Relaxed structures from a DFT study of interstitial H near the interface of Al2O3 on Si(001)

They can include metastable forms and reference structures, such as a clean host or a free molecule. Learned potentials proposed many of the starting structures, and made any amorphous part.

A periodic cell (Al54H5O93Si104, net moment 1 μB), relaxed in HSE06:
256
Lattice="10.8885 0 0 0 10.8885 0 0.0498 0.3116 31.9149" pbc="T T T"
O 1.421 4.263 0.064
O 3.985 7.097 0.114
Si 0.207 5.31 0.534
Si 5.069 5.939 0.527
Si 5.987 10.437 0.504
Si 8.355 2.591 0.551
Si 10.677 0.47 0.679
Si 2.532 3.212 0.706
Si 3.007 8.262 0.727
Si 7.714 8.78 0.66
Si 6.849 1.35 1.845
Si 1.352 6.973 1.819
Si 6.757 6.993 1.837
Si 9.537 4.181 1.881
Si 9.474 9.722 1.888
Si 1.403 1.584 1.964
Si 4.087 4.355 1.987
Si 4.287 9.69 1.999
Si 8.154 5.605 3.139
Si 2.826 0.194 3.211
Si 5.498 2.852 3.157
Si 0.01 8.336 3.172
Si 10.872 2.88 3.333
Si 2.688 5.674 3.314
Si 8.188 0.155 3.356
Si 5.514 8.285 3.382
Si 6.838 4.23 4.548
Si 9.499 6.976 4.522
Si 1.4 9.723 4.515
Si 4.139 1.552 4.602
Si 9.547 1.521 4.692
Si 1.37 4.266 4.651
Si 4.081 6.967 4.683
Si 6.859 9.657 4.711
Si 10.824 5.621 5.91
Si 2.74 8.416 5.925
Si 0.06 0.142 5.96
Si 5.475 0.172 5.995
Si 2.755 2.886 5.973
Si 8.176 2.905 5.988
Si 5.482 5.577 5.955
Si 8.229 8.297 6.011
Si 1.127 7.229 7.101
Si 1.409 1.502 7.333
Si 4.196 4.166 7.318
Si 9.551 4.254 7.347
Si 6.845 6.928 7.338
Si 9.578 9.7 7.332
Si 6.854 1.515 7.363
Si 4.106 9.693 7.352
H 2.108 6.288 7.998
Si 2.756 0.149 8.713
Si 8.23 0.16 8.687
Si 0.037 2.865 8.68
Si 5.507 2.858 8.715
Si 8.205 5.593 8.718
Si 5.488 8.308 8.683
Si 10.881 8.392 8.73
Si 3.043 5.339 8.93
Si 4.13 1.503 10.048
Si 6.879 9.663 10.037
Si 9.585 1.504 10.086
Si 1.405 4.165 10.09
Si 6.861 4.224 10.078
Si 4.217 6.945 10.135
Si 9.571 6.973 10.054
Si 1.411 9.675 10.095
Si 5.536 0.167 11.365
Si 2.759 2.81 11.429
Si 8.197 2.852 11.44
Si 0.063 5.614 11.368
Si 2.772 8.284 11.423
Si 8.223 8.314 11.44
Si 0.046 0.136 11.476
Si 5.587 5.604 11.487
Si 4.18 4.169 12.702
Si 9.565 4.283 12.707
Si 4.203 9.673 12.674
Si 1.42 1.486 12.843
Si 6.845 1.478 12.834
Si 1.399 6.924 12.786
Si 9.536 9.676 12.847
Si 6.947 6.958 12.885
Si 2.839 5.511 14.013
Si 10.859 2.93 14.061
Si 5.548 8.41 14.107
Si 2.88 10.965 14.078
Si 5.468 2.855 14.17
Si 8.316 5.561 14.241
Si 10.893 8.268 14.162
Si 8.166 0.141 14.27
Si 4.171 6.96 15.265
Si 1.454 4.184 15.363
Si 1.455 9.652 15.372
Si 9.511 1.648 15.52
Si 6.856 4.188 15.532
Si 4.118 1.466 15.559
Si 9.624 6.938 15.692
Si 6.785 9.68 15.713
Si 0.483 0.597 16.396
Si 2.171 2.277 16.562
Si 5.719 5.896 16.643
Si 2.689 8.119 16.621
Si 0.536 5.795 16.763
Si 7.969 2.719 17.043
Si 7.992 8.101 17.023
Si 5.613 0.428 17.089
O 1.597 6.996 17.161
O 6.871 6.91 17.276
O 6.982 1.376 17.506
H 0.174 0.313 17.827
H 4.947 5.341 17.77
O 3.601 8.704 17.802
O 2.186 2.349 18.224
O 0.442 5.032 18.209
O 8.53 8.755 18.391
O 8.295 3.34 18.472
O 5.209 0.376 18.723
Al 1.07 3.62 19.25
Al 1.616 0.847 19.282
O 1.494 10.027 19.29
Al 7.034 0.886 19.406
Al 3.735 8.259 19.46
O 8.791 0.604 19.606
O 2.505 4.662 19.604
O 5.434 7.603 19.62
O 0.352 2.046 19.685
O 5.413 4.696 19.832
Al 1.166 6.04 19.755
O 7.922 5.605 19.863
Al 8.652 9.63 19.931
O 2.249 7.469 20.005
Al 7.644 3.769 20.143
Al 6.261 6.145 20.054
O 10.695 7.196 20.096
O 6.589 2.293 20.312
O 6.916 10.162 20.309
Al 4.452 0.21 20.405
Al 0.859 8.774 20.358
O 2.906 1.051 20.496
Al 9.839 1.595 20.629
Al 3.908 4.42 20.586
O 0.286 4.668 20.578
Al 9.124 6.626 20.703
O 4.294 9.405 20.688
O 10.171 9.615 20.811
Al 6.031 8.718 20.965
O 8.08 8.101 21.083
O 9.075 3.125 21.159
O 4.142 3.025 21.634
O 6.121 6.598 21.8
O 5.239 0.728 21.915
O 10.619 0.92 22.041
O 3.417 5.487 22.015
Al 2.822 1.894 22.055
Al 5.861 2.494 22.062
O 6.939 4.047 22.054
Al 10.443 4.433 22.144
O 1.378 9.196 22.116
O 9.092 5.686 22.23
O 1.541 3.104 22.384
Al 10.647 10.026 22.519
O 6.221 9.133 22.732
Al 4.665 6.458 22.76
O 7.371 1.664 22.908
Al 8.21 8.437 22.886
Al 6.672 10.926 22.905
Al 8.334 3.113 22.965
Al 2.18 4.634 22.98
O 0.727 5.596 23.056
Al 7.23 5.568 23.098
O 9.999 8.296 23.183
O 2.179 0.875 23.322
O 3.989 7.959 23.258
O 8.352 10.209 23.251
O 10.079 3.16 23.433
Al 2.432 8.757 23.41
Al 0.438 1.799 23.501
Al 10.911 6.984 23.945
O 5.299 2.726 23.969
O 5.494 5.56 23.993
O 7.66 7.143 23.957
O 10.749 10.814 24.243
O 7.97 4.345 24.303
Al 4.984 9.172 24.272
O 2.993 4.138 24.443
O 5.731 10.822 24.49
O 1.472 7.83 24.574
Al 4.758 4.196 24.708
O 3.203 9.745 24.721
Al 9.136 10.473 24.835
Al 2.151 0.435 25.079
Al 5.085 1.417 25.087
O 1.054 2.048 25.284
O 10.27 6.148 25.357
Al 8.881 5.064 25.588
Al 7.402 7.677 25.644
O 5.714 8.289 25.642
O 3.454 1.563 25.679
O 8.559 9.038 25.695
Al 2.336 3.138 25.847
O 8.543 0.588 26.188
Al 2.01 8.438 26.193
O 7.732 6.098 26.438
O 1.447 10.221 26.438
O 4.507 4.338 26.484
O 5.877 2.004 26.568
O 1.857 4.885 26.601
O 9.874 4.224 26.809
O 3.477 7.432 26.753
Al 0.283 5.747 26.92
Al 3.413 5.7 27.059
Al 7.357 1.363 27.187
O 0.808 7.52 27.179
Al 5.197 8.111 27.416
Al 8.231 9.756 27.351
O 2.764 2.873 27.716
Al 4.74 2.862 27.685
O 7.254 8.287 27.666
Al 0.417 10.864 27.743
O 9.942 9.728 27.94
Al 9.673 2.984 27.993
O 7.965 2.647 28.174
Al 7.623 6.59 28.161
O 7.06 10.883 28.226
O 10.62 1.526 28.326
O 5.663 6.541 28.255
O 4.698 9.422 28.383
O 9.441 6.893 28.525
Al 10.644 8.139 28.471
O 0.511 5.236 28.682
O 4.44 1.353 28.788
Al 1.91 4.201 28.795
O 3.33 5.273 28.832
O 1.798 10.955 28.939
Al 2.712 1.549 28.951
O 5.614 3.779 28.958
Al 5.461 10.749 29.13
O 7.966 5.23 29.285
Al 5.009 5.402 29.412
Al 7.298 3.642 29.53
Al 9.816 5.418 29.617
O 9.9 3.518 29.678
O 1.649 2.72 29.858
O 0.553 8.613 29.871
Al 10.863 2.092 30.167
Al 1.388 9.962 30.381
O 5.701 10.913 30.849
O 0.392 0.461 31.035
O 5.501 5.58 31.034
O 7.53 3.18 31.158
O 10.276 6.023 31.17
H 8.188 8.711 31.196
H 3.383 2.889 31.54
O 2.584 9.628 31.524
O 9.773 2.006 31.885

A periodic cell (Al54H5O93Si104, charge -1), relaxed in HSE06:
256
Lattice="10.8885 0 0 0 10.8885 0 0.0498 0.3116 31.9149" pbc="T T T"
O 1.425 4.227 0.064
O 4.029 7.095 0.117
Si 0.226 5.293 0.543
Si 5.102 5.928 0.542
Si 6.003 10.432 0.511
Si 8.375 2.586 0.559
Si 10.697 0.461 0.695
Si 2.544 3.189 0.725
Si 3.035 8.248 0.732
Si 7.731 8.775 0.67
Si 6.873 1.341 1.847
Si 1.378 6.955 1.821
Si 9.553 4.176 1.895
Si 6.795 6.982 1.86
Si 9.493 9.716 1.898
Si 1.424 1.556 1.993
Si 4.1 4.347 1.988
Si 4.304 9.682 2.009
Si 5.518 2.847 3.146
Si 8.191 5.598 3.182
Si 0.035 8.324 3.172
Si 2.839 0.154 3.254
Si 10.885 2.866 3.343
Si 2.707 5.663 3.328
Si 8.215 0.157 3.366
Si 5.539 8.282 3.391
Si 4.168 1.547 4.595
Si 6.845 4.216 4.556
Si 9.555 6.979 4.558
Si 1.41 9.671 4.564
Si 9.567 1.518 4.718
Si 1.38 4.254 4.663
Si 4.103 6.968 4.69
Si 6.886 9.658 4.72
Si 0.082 0.138 5.98
Si 5.496 0.177 6.003
Si 2.796 2.883 5.965
Si 8.195 2.912 6.001
Si 5.49 5.569 5.958
Si 0.02 5.651 5.971
Si 2.747 8.345 5.994
Si 8.253 8.298 6.027
Si 1.48 1.474 7.312
Si 4.129 4.244 7.339
Si 9.529 4.321 7.322
Si 6.84 6.939 7.341
Si 6.859 1.534 7.372
Si 1.406 6.97 7.357
Si 4.124 9.686 7.351
Si 9.614 9.685 7.357
H 9.762 1.712 7.49
Si 10.716 2.661 8.481
Si 2.785 0.139 8.719
Si 8.239 0.153 8.707
Si 5.473 2.89 8.703
Si 2.733 5.554 8.707
Si 8.199 5.626 8.723
Si 0.056 8.329 8.717
Si 5.471 8.298 8.691
Si 1.294 4.125 9.938
Si 6.863 9.664 10.033
Si 4.123 1.521 10.053
Si 9.546 1.48 10.15
Si 6.853 4.233 10.068
Si 4.113 6.921 10.055
Si 9.573 6.988 10.067
Si 1.398 9.685 10.095
Si 0.062 5.583 11.334
Si 5.525 0.176 11.365
Si 2.711 2.867 11.354
Si 5.526 5.609 11.435
Si 2.758 8.288 11.416
Si 8.207 8.324 11.441
Si 0.033 0.134 11.501
Si 8.171 2.862 11.462
Si 4.146 4.167 12.676
Si 9.546 4.303 12.703
Si 4.181 9.685 12.667
Si 1.414 1.525 12.811
Si 6.822 1.484 12.843
Si 1.37 6.918 12.764
Si 6.9 6.962 12.85
Si 9.52 9.673 12.861
Si 2.82 5.518 13.994
Si 10.84 2.943 14.05
Si 5.526 8.42 14.097
Si 2.86 10.991 14.059
Si 5.439 2.866 14.16
Si 8.276 5.573 14.224
Si 10.877 8.261 14.163
Si 8.152 0.15 14.274
Si 4.15 6.964 15.255
Si 1.438 4.195 15.354
Si 1.441 9.664 15.356
Si 9.501 1.659 15.519
Si 6.83 4.195 15.527
Si 4.102 1.474 15.555
Si 9.596 6.939 15.688
Si 6.77 9.681 15.709
Si 0.474 0.608 16.392
Si 2.157 2.288 16.553
Si 5.696 5.904 16.639
Si 2.672 8.128 16.61
Si 0.519 5.803 16.755
Si 7.955 2.73 17.034
Si 7.971 8.102 17.025
Si 5.601 0.434 17.08
O 1.571 7.014 17.162
O 6.846 6.913 17.294
O 6.972 1.382 17.507
H 0.177 0.328 17.829
H 4.915 5.357 17.766
O 3.583 8.706 17.8
O 2.174 2.36 18.222
O 0.441 5.042 18.21
O 8.51 8.755 18.399
O 8.276 3.342 18.473
O 5.205 0.379 18.724
Al 1.071 3.624 19.24
Al 1.607 0.855 19.269
O 1.489 10.033 19.301
Al 7.026 0.892 19.395
Al 3.72 8.269 19.456
O 8.783 0.607 19.608
O 2.506 4.667 19.604
O 5.418 7.608 19.631
O 0.347 2.054 19.689
Al 1.158 6.044 19.742
O 5.42 4.695 19.837
O 7.918 5.61 19.866
Al 8.643 9.635 19.93
Al 6.258 6.153 20.047
O 2.241 7.473 20.009
Al 7.628 3.772 20.137
O 10.688 7.2 20.098
O 6.581 2.291 20.317
O 6.909 10.171 20.32
Al 4.446 0.219 20.398
Al 0.852 8.777 20.359
O 2.9 1.06 20.489
Al 9.833 1.601 20.626
Al 3.908 4.423 20.583
O 0.287 4.672 20.577
Al 9.117 6.631 20.702
O 4.282 9.415 20.686
O 10.162 9.617 20.814
Al 6.017 8.729 20.965
O 8.073 8.103 21.087
O 9.067 3.13 21.157
O 4.138 3.03 21.636
O 6.12 6.593 21.801
O 5.225 0.731 21.919
O 10.61 0.924 22.042
O 3.416 5.489 22.015
Al 2.82 1.892 22.052
Al 5.856 2.494 22.063
O 6.934 4.047 22.059
Al 10.437 4.437 22.139
O 1.372 9.198 22.119
O 9.089 5.691 22.231
O 1.538 3.101 22.385
Al 10.641 10.03 22.519
O 6.21 9.134 22.733
Al 4.663 6.459 22.759
O 7.367 1.663 22.908
Al 8.207 8.436 22.887
Al 6.665 10.927 22.902
Al 8.329 3.114 22.962
Al 2.178 4.633 22.976
O 0.725 5.595 23.057
Al 7.227 5.569 23.097
O 9.995 8.296 23.187
O 2.177 0.874 23.322
O 3.985 7.958 23.259
O 8.345 10.208 23.252
O 10.076 3.164 23.43
Al 2.428 8.758 23.41
Al 0.437 1.805 23.497
Al 10.908 6.983 23.946
O 5.299 2.726 23.974
O 5.491 5.562 23.997
O 7.655 7.145 23.959
O 10.745 10.815 24.243
O 7.968 4.346 24.304
Al 4.982 9.172 24.274
O 2.995 4.132 24.436
O 5.727 10.822 24.492
O 1.47 7.83 24.574
Al 4.755 4.197 24.709
O 3.199 9.744 24.724
Al 9.132 10.475 24.835
Al 2.146 0.438 25.081
Al 5.083 1.418 25.092
O 1.054 2.053 25.281
O 10.268 6.145 25.358
Al 8.882 5.058 25.591
Al 7.401 7.676 25.647
O 5.712 8.288 25.644
O 3.451 1.564 25.685
O 8.554 9.04 25.694
Al 2.335 3.145 25.85
O 8.54 0.591 26.184
Al 2.009 8.438 26.194
O 7.733 6.096 26.439
O 1.445 10.221 26.441
O 4.505 4.337 26.485
O 5.878 2.006 26.571
O 1.861 4.894 26.578
O 9.878 4.216 26.809
O 3.477 7.431 26.758
Al 0.289 5.741 26.917
Al 3.41 5.698 27.066
Al 7.359 1.365 27.19
O 0.808 7.517 27.175
Al 5.198 8.109 27.42
Al 8.23 9.755 27.352
O 2.761 2.88 27.724
Al 4.741 2.864 27.69
O 7.258 8.283 27.665
Al 0.422 10.855 27.76
O 9.94 9.723 27.935
Al 9.682 2.978 28
O 7.971 2.647 28.177
Al 7.628 6.586 28.165
O 7.061 10.881 28.225
O 10.623 1.518 28.336
O 5.665 6.54 28.259
O 4.705 9.425 28.38
O 9.446 6.888 28.526
Al 10.646 8.137 28.468
O 0.522 5.231 28.677
O 4.443 1.354 28.788
Al 1.916 4.197 28.834
O 3.334 5.271 28.839
O 1.811 10.95 28.941
Al 2.714 1.548 28.956
O 5.62 3.781 28.959
Al 5.465 10.748 29.139
O 7.975 5.226 29.285
Al 5.016 5.402 29.424
Al 7.303 3.64 29.538
Al 9.827 5.413 29.623
O 9.914 3.518 29.677
O 1.653 2.71 29.869
O 0.564 8.622 29.855
Al 10.864 2.088 30.192
Al 1.406 9.957 30.391
O 5.714 10.911 30.851
O 0.412 0.453 31.044
O 5.528 5.574 31.037
O 7.554 3.171 31.157
O 10.306 6.014 31.168
H 8.202 8.708 31.202
O 2.612 9.601 31.511
H 3.389 2.866 31.551
O 9.802 2.007 31.883

A periodic cell (Al54H5O93Si104, net moment 1 μB), relaxed in HSE06:
256
Lattice="10.8885 0 0 0 10.8885 0 0.0498 0.3116 31.9149" pbc="T T T"
O 1.42 4.226 0.081
O 4.019 7.096 0.127
Si 0.219 5.291 0.542
Si 5.096 5.929 0.536
Si 6.001 10.429 0.508
Si 8.369 2.586 0.555
Si 10.693 0.463 0.686
Si 2.541 3.185 0.723
Si 3.025 8.252 0.731
Si 7.731 8.773 0.67
Si 6.868 1.341 1.847
Si 1.37 6.956 1.819
Si 9.548 4.173 1.894
Si 6.79 6.982 1.854
Si 9.491 9.718 1.897
Si 1.418 1.555 1.99
Si 4.098 4.344 1.983
Si 4.302 9.682 2.006
Si 5.51 2.844 3.147
Si 2.837 0.156 3.247
Si 8.188 5.6 3.175
Si 0.028 8.321 3.173
Si 10.883 2.867 3.34
Si 2.705 5.663 3.318
Si 8.209 0.155 3.365
Si 5.535 8.28 3.384
Si 6.839 4.222 4.544
Si 4.16 1.543 4.6
Si 9.548 6.974 4.563
Si 1.414 9.669 4.552
Si 9.565 1.518 4.713
Si 1.379 4.255 4.652
Si 4.1 6.967 4.681
Si 6.88 9.655 4.714
Si 0.088 0.129 5.969
Si 5.495 0.173 5.999
Si 2.785 2.889 5.962
Si 8.182 2.921 5.989
Si 0.024 5.642 5.968
Si 5.488 5.571 5.951
Si 2.747 8.345 5.986
Si 8.246 8.3 6.024
Si 1.47 1.475 7.319
Si 4.136 4.236 7.328
Si 9.528 4.313 7.328
Si 6.84 6.936 7.336
Si 1.397 6.98 7.346
Si 4.12 9.687 7.344
Si 6.856 1.535 7.367
Si 9.613 9.685 7.352
H 9.931 1.894 7.539
Si 10.824 2.769 8.604
Si 2.778 0.132 8.723
Si 8.233 0.15 8.707
Si 5.475 2.89 8.703
Si 2.763 5.586 8.675
Si 8.192 5.62 8.728
Si 0.054 8.333 8.717
Si 5.472 8.301 8.685
Si 4.127 1.512 10.045
Si 1.381 4.213 10.004
Si 6.857 9.66 10.035
Si 9.549 1.486 10.141
Si 6.846 4.232 10.072
Si 4.123 6.933 10.065
Si 9.563 6.995 10.059
Si 1.395 9.679 10.099
Si 5.522 0.173 11.367
Si 2.725 2.839 11.373
Si 0.034 5.601 11.354
Si 5.527 5.61 11.44
Si 2.757 8.289 11.421
Si 8.202 8.323 11.443
Si 0.031 0.129 11.498
Si 8.163 2.861 11.459
Si 4.146 4.173 12.681
Si 9.536 4.291 12.71
Si 4.18 9.682 12.671
Si 1.402 1.517 12.819
Si 6.82 1.479 12.844
Si 1.375 6.92 12.773
Si 6.897 6.962 12.854
Si 9.514 9.674 12.861
Si 2.815 5.514 14.004
Si 10.836 2.939 14.058
Si 5.524 8.418 14.101
Si 2.858 10.988 14.061
Si 5.434 2.861 14.161
Si 8.271 5.571 14.226
Si 10.872 8.261 14.163
Si 8.147 0.146 14.277
Si 4.147 6.963 15.258
Si 1.435 4.188 15.361
Si 1.437 9.664 15.355
Si 9.495 1.655 15.52
Si 6.824 4.191 15.525
Si 4.097 1.471 15.558
Si 9.593 6.936 15.687
Si 6.764 9.68 15.713
Si 0.463 0.599 16.396
Si 2.151 2.28 16.561
Si 5.692 5.899 16.64
Si 2.669 8.128 16.611
Si 0.515 5.8 16.759
Si 7.948 2.725 17.037
Si 7.97 8.1 17.024
Si 5.597 0.432 17.087
O 1.564 7.014 17.145
O 6.847 6.909 17.277
O 6.968 1.378 17.502
H 0.155 0.308 17.825
H 4.915 5.347 17.766
O 3.585 8.704 17.795
O 2.175 2.352 18.222
O 0.438 5.038 18.208
O 8.513 8.753 18.391
O 8.274 3.347 18.466
O 5.198 0.376 18.722
Al 1.065 3.622 19.249
Al 1.609 0.85 19.284
O 1.487 10.03 19.288
Al 7.025 0.886 19.404
Al 3.727 8.262 19.453
O 8.782 0.604 19.604
O 2.501 4.663 19.603
O 5.425 7.605 19.617
O 0.343 2.048 19.684
O 5.412 4.696 19.83
Al 1.159 6.04 19.755
O 7.917 5.609 19.862
Al 8.643 9.63 19.93
O 2.242 7.471 19.999
Al 7.63 3.771 20.141
Al 6.256 6.149 20.05
O 10.689 7.197 20.097
O 6.579 2.292 20.311
O 6.907 10.163 20.309
Al 4.445 0.211 20.405
Al 0.853 8.775 20.356
O 2.901 1.053 20.496
Al 9.831 1.596 20.628
Al 3.905 4.421 20.585
O 0.282 4.668 20.577
Al 9.118 6.628 20.703
O 4.285 9.405 20.685
O 10.164 9.616 20.809
Al 6.021 8.718 20.966
O 8.075 8.103 21.083
O 9.066 3.125 21.154
O 4.138 3.027 21.634
O 6.115 6.602 21.797
O 5.23 0.727 21.917
O 10.614 0.921 22.039
O 3.413 5.487 22.015
Al 2.821 1.893 22.056
Al 5.856 2.493 22.063
O 6.933 4.048 22.054
Al 10.438 4.435 22.143
O 1.374 9.195 22.114
O 9.088 5.686 22.229
O 1.54 3.103 22.386
Al 10.643 10.026 22.517
O 6.215 9.133 22.732
Al 4.661 6.459 22.759
O 7.367 1.664 22.905
Al 8.207 8.437 22.886
Al 6.667 10.925 22.906
Al 8.329 3.114 22.961
Al 2.178 4.634 22.981
O 0.724 5.595 23.055
Al 7.227 5.568 23.098
O 9.995 8.295 23.183
O 2.176 0.871 23.32
O 3.986 7.959 23.257
O 8.348 10.209 23.251
O 10.075 3.16 23.428
Al 2.428 8.758 23.407
Al 0.436 1.8 23.499
Al 10.909 6.984 23.945
O 5.297 2.726 23.97
O 5.492 5.561 23.991
O 7.656 7.143 23.957
O 10.748 10.813 24.241
O 7.968 4.345 24.302
Al 4.982 9.171 24.274
O 2.993 4.14 24.445
O 5.729 10.821 24.491
O 1.47 7.829 24.573
Al 4.758 4.197 24.709
O 3.2 9.742 24.722
Al 9.135 10.472 24.835
Al 2.147 0.433 25.077
Al 5.085 1.417 25.088
O 1.053 2.049 25.282
O 10.272 6.143 25.357
Al 8.882 5.059 25.589
Al 7.402 7.676 25.645
O 5.714 8.288 25.644
O 3.452 1.56 25.676
O 8.56 9.036 25.695
Al 2.338 3.134 25.847
O 8.544 0.587 26.187
Al 2.011 8.436 26.192
O 7.736 6.097 26.439
O 1.447 10.219 26.439
O 4.514 4.338 26.485
O 5.878 2.002 26.569
O 1.862 4.88 26.608
O 9.877 4.219 26.81
O 3.478 7.431 26.755
Al 0.285 5.744 26.92
Al 3.42 5.699 27.063
Al 7.359 1.361 27.188
O 0.809 7.518 27.178
Al 5.201 8.11 27.419
Al 8.234 9.754 27.352
O 2.774 2.869 27.714
Al 4.746 2.863 27.688
O 7.257 8.284 27.666
Al 0.422 10.859 27.749
O 9.944 9.725 27.941
Al 9.678 2.979 27.996
O 7.969 2.643 28.176
Al 7.628 6.587 28.163
O 7.063 10.88 28.227
O 10.626 1.522 28.33
O 5.667 6.539 28.258
O 4.703 9.42 28.387
O 9.443 6.893 28.533
Al 10.648 8.137 28.472
O 0.514 5.234 28.683
O 4.448 1.352 28.793
Al 1.915 4.2 28.79
O 3.337 5.27 28.835
O 1.808 10.953 28.941
Al 2.72 1.548 28.951
O 5.621 3.778 28.962
Al 5.467 10.746 29.134
O 7.973 5.226 29.287
Al 5.016 5.399 29.417
Al 7.305 3.638 29.534
Al 9.822 5.414 29.621
O 9.906 3.514 29.68
O 1.657 2.719 29.855
O 0.56 8.615 29.868
Al 10.874 2.091 30.171
Al 1.403 9.958 30.384
O 5.715 10.907 30.853
O 0.41 0.459 31.042
O 5.52 5.576 31.036
O 7.544 3.175 31.162
O 10.292 6.008 31.176
H 8.209 8.707 31.205
O 2.6 9.611 31.523
H 3.381 2.855 31.553
O 9.792 2.006 31.893
